Relaxed crystal structures

Nb7Fe8Sb8 (F-43m), relaxed in r2SCAN:
{"group": "F-43m", "cell": {"a": 11.883}, "sites": [["Nb", "4b", 0.5, 0.5, 0.5], ["Nb", "24g", -0.002, 0.25, 0.25], ["Sb", "24f", 0.2497, 0, 0], ["Sb", "4c", 0.25, 0.25, 0.25], ["Sb", "4d", 0.75, 0.75, 0.75], ["Fe", "16e", 0.1253, 0.1253, 0.1253], ["Fe", "16e", 0.6257, 0.6257, 0.6257]]}

Nb15Fe16Sb16 (I-43m), relaxed in r2SCAN:
{"group": "I-43m", "cell": {"a": 11.864}, "sites": [["Nb", "6b", 0, 0.5, 0.5], ["Nb", "24g", 0.2497, 0.2497, -0.0005], ["Sb", "12e", 0.2487, 0, 0], ["Sb", "12d", 0.25, 0.5, 0], ["Sb", "8c", 0.2507, 0.2507, 0.2507], ["Fe", "8c", 0.1258, 0.1258, 0.1258], ["Fe", "24g", 0.3748, 0.3748, 0.1249]]}

Nb2V3Sb4 (C2/m), relaxed in r2SCAN:
{"group": "I2/m", "cell": {"a": 10.358, "b": 3.56, "c": 9.891, "beta": 89.5}, "sites": [["V", "2a", 0, 0, 0], ["Nb", "4i", 0.3093, 0, 0.3728], ["V", "4i", 0.6058, 0, 0.3235], ["Sb", "4i", 0.0513, 0, 0.2949], ["Sb", "4i", 0.7199, 0, 0.071]]}

Nb15Fe16Sb16 (P-42m), relaxed in r2SCAN:
{"group": "P-42m", "cell": {"a": 11.862, "c": 5.937}, "sites": [["Nb", "1d", 0.5, 0.5, 0], ["Nb", "2e", 0.5, 0, 0], ["Nb", "4n", 0.2499, 0.2499, -0.0014], ["Nb", "4k", 0.2497, 0, 0.5], ["Nb", "4j", 0.2501, 0.5, 0.5], ["Sb", "1c", 0, 0, 0.5], ["Sb", "1b", 0.5, 0.5, 0.5], ["Sb", "2f", 0.5, 0, 0.5], ["Sb", "4n", 0.2512, 0.2512, 0.5013], ["Sb", "4i", 0.249, 0, 0], ["Sb", "4l", 0.2501, 0.5, 0], ["Fe", "4n", 0.1259, 0.1259, 0.2513], ["Fe", "4n", 0.3753, 0.3753, 0.25], ["Fe", "8o", 0.3756, 0.1257, 0.7494]]}

Nb15Fe16Sb16 (I-43m), relaxed in PBEsol:
{"group": "I-43m", "cell": {"a": 11.769}, "sites": [["Nb", "6b", 0, 0.5, 0.5], ["Nb", "24g", 0.2493, 0.2493, -0.0017], ["Sb", "12e", 0.2489, 0, 0], ["Sb", "12d", 0.25, 0.5, 0], ["Sb", "8c", 0.2488, 0.2488, 0.2488], ["Fe", "8c", 0.1246, 0.1246, 0.1246], ["Fe", "24g", 0.3743, 0.3743, 0.1252]]}

NbVSb4 (Cm), relaxed in r2SCAN:
{"group": "Cm", "cell": {"a": 10.166, "b": 3.645, "c": 8.241, "beta": 120.5}, "sites": [["Nb", "2a", 0.152, 0, 0.19], ["V", "2a", 0.8507, 0, 0.8103], ["Sb", "2a", 0.4027, 0, 0.1031], ["Sb", "2a", 0.5933, 0, 0.886], ["Sb", "2a", 0.1591, 0, 0.5488], ["Sb", "2a", 0.8558, 0, 0.4702]]}

Nb3CrSb8 (Pm), relaxed in r2SCAN:
{"group": "Pm", "cell": {"a": 10.239, "b": 3.701, "c": 8.359, "beta": 120.34}, "sites": [["Nb", "1a", 0.152, 0, 0.19], ["Cr", "1a", 0.8433, 0, 0.807], ["Nb", "1b", 0.6566, 0.5, 0.1956], ["Nb", "1b", 0.352, 0.5, 0.8119], ["Sb", "1a", 0.406, 0, 0.1108], ["Sb", "1a", 0.5998, 0, 0.8961], ["Sb", "1a", 0.1547, 0, 0.538], ["Sb", "1a", 0.8554, 0, 0.4668], ["Sb", "1b", 0.9101, 0.5, 0.1149], ["Sb", "1b", 0.0999, 0.5, 0.8967], ["Sb", "1b", 0.6595, 0.5, 0.5462], ["Sb", "1b", 0.3559, 0.5, 0.4649]]}

Nb6Co9Sb8 (F-43m), relaxed in r2SCAN:
{"group": "F-43m", "cell": {"a": 11.801}, "sites": [["Co", "4a", 0, 0, 0], ["Nb", "24g", -0.0006, 0.25, 0.25], ["Sb", "24f", 0.2546, 0, 0], ["Sb", "4c", 0.25, 0.25, 0.25], ["Sb", "4d", 0.75, 0.75, 0.75], ["Co", "16e", 0.1285, 0.1285, 0.1285], ["Co", "16e", 0.6316, 0.6316, 0.6316]]}
